Relaxed surfaces of HfGaNi2 (Fm-3m)

Miller indices refer to the conventional cell with roughly a = 6.1 Å. A slab's termination, or an adsorbate's site, needn't be the most stable one. Unless it was free, the lattice is the bulk crystal's, which may come from another functional.

A (110) slab with H added as an adsorbate (Ga8HHf8Ni16), relaxed in r2SCAN with the first 16 atoms held:
33
Lattice="4.2595 6.0239 0 -4.2595 6.0239 0 0 0 21.3893" pbc="T T F"
Hf 0 0 6.109
Hf 0 6.024 6.109
Ga 0 3.012 6.264
Ga 0 9.036 6.264
Ni -2.13 4.436 6.379
Ni 2.13 4.436 6.379
Ni -2.13 7.612 6.379
Ni 2.13 7.612 6.379
Ni 0 1.384 8.238
Ni 0 4.64 8.238
Ni 0 7.408 8.238
Ni 0 10.664 8.238
Hf -2.13 3.012 8.44
Hf 2.13 3.012 8.44
Ga -2.13 6.024 8.35
Ga 2.13 6.024 8.35
Hf 0 6.032 10.455
Ga 0 9.036 10.46
Hf 0 12.04 10.455
Ga 0 3.012 10.559
Ni -2.133 4.392 10.665
Ni 2.133 4.392 10.665
Ni -2.127 7.655 10.665
Ni 2.127 7.655 10.665
Ni 0 1.376 12.532
Ni 0 4.647 12.532
Ni 0 7.533 12.51
Ni 0 10.539 12.51
Ga -2.13 6.024 12.613
Ga 2.13 6.024 12.613
Hf -2.071 3.012 12.775
Hf 2.071 3.012 12.775
H 0 9.036 13.457

A (110) slab with NH2 added as an adsorbate (Ga8H2Hf8NNi16), relaxed in r2SCAN with the first 16 atoms held:
35
Lattice="4.2595 6.0239 0 -4.2595 6.0239 0 0 0 21.3893" pbc="T T F"
Hf 0 0 6.109
Hf 0 6.024 6.109
Ga 0 3.012 6.264
Ga 0 9.036 6.264
Ni -2.13 4.436 6.379
Ni 2.13 4.436 6.379
Ni -2.13 7.612 6.379
Ni 2.13 7.612 6.379
Ni 0 1.384 8.238
Ni 0 4.64 8.238
Ni 0 7.408 8.238
Ni 0 10.664 8.238
Hf -2.13 3.012 8.44
Hf 2.13 3.012 8.44
Ga -2.13 6.024 8.35
Ga 2.13 6.024 8.35
Hf 0 6.102 10.434
Hf 0 11.979 10.44
Ga 0 3.016 10.533
Ga 0 9.041 10.563
Ni -2.085 4.384 10.681
Ni 2.085 4.384 10.681
Ni -2.177 7.673 10.69
Ni 2.177 7.673 10.69
Ni 0 1.236 12.437
Ni 0 4.806 12.429
Ga -2.131 6.024 12.609
Ga 2.131 6.024 12.609
Ni 0 7.57 12.552
Ni 0 10.512 12.557
Hf -1.979 3.013 12.847
Hf 1.979 3.013 12.847
N 0 2.966 14.182
H 0 2.187 14.845
H 0 3.802 14.773

A (110) slab with NH2 added as an adsorbate (Ga8H2Hf8NNi16), relaxed in r2SCAN with the first 16 atoms held:
35
Lattice="4.2595 6.0239 0 -4.2595 6.0239 0 0 0 21.3893" pbc="T T F"
Hf 0 0 6.109
Hf 0 6.024 6.109
Ga 0 3.012 6.264
Ga 0 9.036 6.264
Ni -2.13 4.436 6.379
Ni 2.13 4.436 6.379
Ni -2.13 7.612 6.379
Ni 2.13 7.612 6.379
Ni 0 1.384 8.238
Ni 0 4.64 8.238
Ni 0 7.408 8.238
Ni 0 10.664 8.238
Hf -2.13 3.012 8.44
Hf 2.13 3.012 8.44
Ga -2.13 6.024 8.35
Ga 2.13 6.024 8.35
Hf -0.009 5.959 10.42
Ga -0.015 2.967 10.538
Hf 0.004 12.013 10.474
Ni -2.126 7.639 10.603
Ni 2.11 7.571 10.598
Ga 0.012 9.011 10.57
Ni -2.16 4.345 10.719
Ni 2.16 4.366 10.682
Ni 0.013 7.313 12.436
Ni 0.017 1.414 12.525
Ni -0.021 4.535 12.51
Ga 2.139 5.996 12.623
Ga -2.12 6.051 12.558
Ni -0.046 10.6 12.639
Hf -2.144 8.997 12.755
Hf 2.111 8.985 12.855
N 0.78 9.709 14.378
H 0.251 9.047 14.938
H 0.996 10.496 14.983

A (110) slab with NH2 added as an adsorbate (Ga8H2Hf8NNi16), relaxed in r2SCAN with the first 16 atoms held:
35
Lattice="4.2595 6.0239 0 -4.2595 6.0239 0 0 0 21.3893" pbc="T T F"
Hf 0 0 6.109
Hf 0 6.024 6.109
Ga 0 3.012 6.264
Ga 0 9.036 6.264
Ni -2.13 4.436 6.379
Ni 2.13 4.436 6.379
Ni -2.13 7.612 6.379
Ni 2.13 7.612 6.379
Ni 0 1.384 8.238
Ni 0 4.64 8.238
Ni 0 7.408 8.238
Ni 0 10.664 8.238
Hf -2.13 3.012 8.44
Hf 2.13 3.012 8.44
Ga -2.13 6.024 8.35
Ga 2.13 6.024 8.35
Hf -4.259 6.023 10.439
Hf -0.001 6.023 10.439
Ga 0.025 3.011 10.569
Ni -2.13 4.383 10.633
Ni 2.13 4.427 10.626
Ni -2.13 7.622 10.63
Ni 2.13 7.658 10.632
Ga -0.025 9.035 10.569
Ni 0.004 1.388 12.498
Ni 0.002 4.634 12.497
Ni -0.004 7.412 12.498
Ni -0.002 10.657 12.497
Ga -2.13 6.009 12.602
Ga 2.13 6.033 12.602
Hf 2.13 9.034 12.748
Hf -2.13 9.034 12.981
N 2.13 3.012 15.009
H 2.13 3.837 15.598
H -2.13 8.218 15.606
